Relaxed structures: Fm-3m Au(100) on I4mm Pb2ZrTiO6(110) [perovskite (100)]

4 cells of Au(100) on 1 of Pb2ZrTiO6(110), with [01-1] along [1-11]; the film is strained by +0.8% and −2.3% in the plane and +1.2% along its normal. The learned potential PET-MAD placed the film on the substrate, for up to three pairs of terminations. DFT then relaxed up to 6 Å on each side of the interface, with the rest of the substrate held and the rest of the film rigid, and the same atoms of each slab alone.

The strained slab of Fm-3m Au(100) alone (Au24), relaxed in r2SCAN+rVV10:
24
Lattice="5.7721 0 0 -0.1768 5.7694 0 0 0 24" pbc="T T F"
Au 0.11 2.678 6.887
Au 2.996 2.678 6.887
Au 0.021 5.562 6.887
Au 2.908 5.562 6.887
Au 1.597 1.236 8.923
Au 4.483 1.236 8.923
Au 1.508 4.12 8.923
Au 4.394 4.12 8.923
Au 0.109 2.679 10.984
Au 2.995 2.679 10.984
Au 0.021 5.563 10.984
Au 2.907 5.563 10.984
Au 1.597 1.236 13.042
Au 4.483 1.236 13.042
Au 1.508 4.121 13.042
Au 4.394 4.121 13.042
Au 0.107 2.672 15.138
Au 2.993 2.672 15.138
Au 0.019 5.557 15.138
Au 2.905 5.557 15.138
Au 1.595 1.231 17.208
Au 4.481 1.231 17.208
Au 1.507 4.116 17.208
Au 4.393 4.116 17.208

The interface (Au24O30Pb10Ti5Zr5), relaxed in r2SCAN+rVV10:
74
Lattice="5.7721 0 0 -0.1768 5.7694 0 0 0 44.8" pbc="T T F"
O 0.216 2.483 6.783
O 0.097 5.491 6.848
O 3.113 5.479 6.791
O 3.178 2.519 6.87
Zr 1.514 4.131 6.866
Ti 4.5 1.241 6.967
Pb 4.305 4.229 8.635
Pb 1.519 1.359 8.659
O 4.66 1.079 8.762
O 1.671 3.965 8.814
Zr 4.483 1.246 10.843
O 0.354 2.541 10.832
O 3.076 2.59 10.794
Ti 1.515 4.126 10.835
O 3.079 5.32 10.828
O 0.221 5.396 10.818
Pb 1.448 1.395 12.818
O 1.716 3.934 12.759
Pb 4.246 4.279 12.818
O 4.691 1.049 12.877
Ti 4.495 1.239 14.827
O 0.276 2.449 14.827
O 3.178 2.515 14.827
Zr 1.508 4.136 14.827
O 3.156 5.418 14.827
O 0.105 5.496 14.827
O 4.691 1.049 16.778
Pb 1.448 1.395 16.837
Pb 4.246 4.279 16.837
O 1.716 3.934 16.895
Zr 4.482 1.251 18.846
O 0.358 2.534 18.846
O 3.08 2.611 18.846
Ti 1.52 4.124 18.846
O 3.074 5.334 18.846
O 0.204 5.4 18.846
Pb 1.497 1.415 20.787
O 1.678 3.911 20.802
Pb 4.376 4.34 20.85
O 4.686 1.018 20.917
O 0.441 2.286 22.753
O -0.071 5.233 22.819
Ti 4.52 1.287 22.905
Zr 1.609 4.127 22.884
O 2.993 5.613 22.923
O 3.338 2.697 22.965
O 4.898 1.028 24.759
Pb 1.415 1.497 24.818
Pb 4.623 4.43 24.766
O 1.226 3.798 24.921
Au 4.469 1.054 27.518
Au 1.46 3.931 27.458
Au 1.589 1.03 27.623
Au 4.335 3.925 27.598
Au 0.086 2.493 29.594
Au 2.965 2.485 29.61
Au -0.013 5.359 29.602
Au 2.868 5.354 29.599
Au 1.562 1.035 31.672
Au 4.449 1.035 31.657
Au 1.474 3.92 31.672
Au 4.362 3.92 31.678
Au 0.074 2.476 33.731
Au 2.96 2.476 33.731
Au -0.014 5.361 33.731
Au 2.872 5.361 33.731
Au 1.559 1.027 35.827
Au 4.445 1.027 35.827
Au 1.471 3.912 35.827
Au 4.357 3.912 35.827
Au 0.073 2.471 37.897
Au 2.959 2.471 37.897
Au -0.015 5.355 37.897
Au 2.871 5.355 37.897
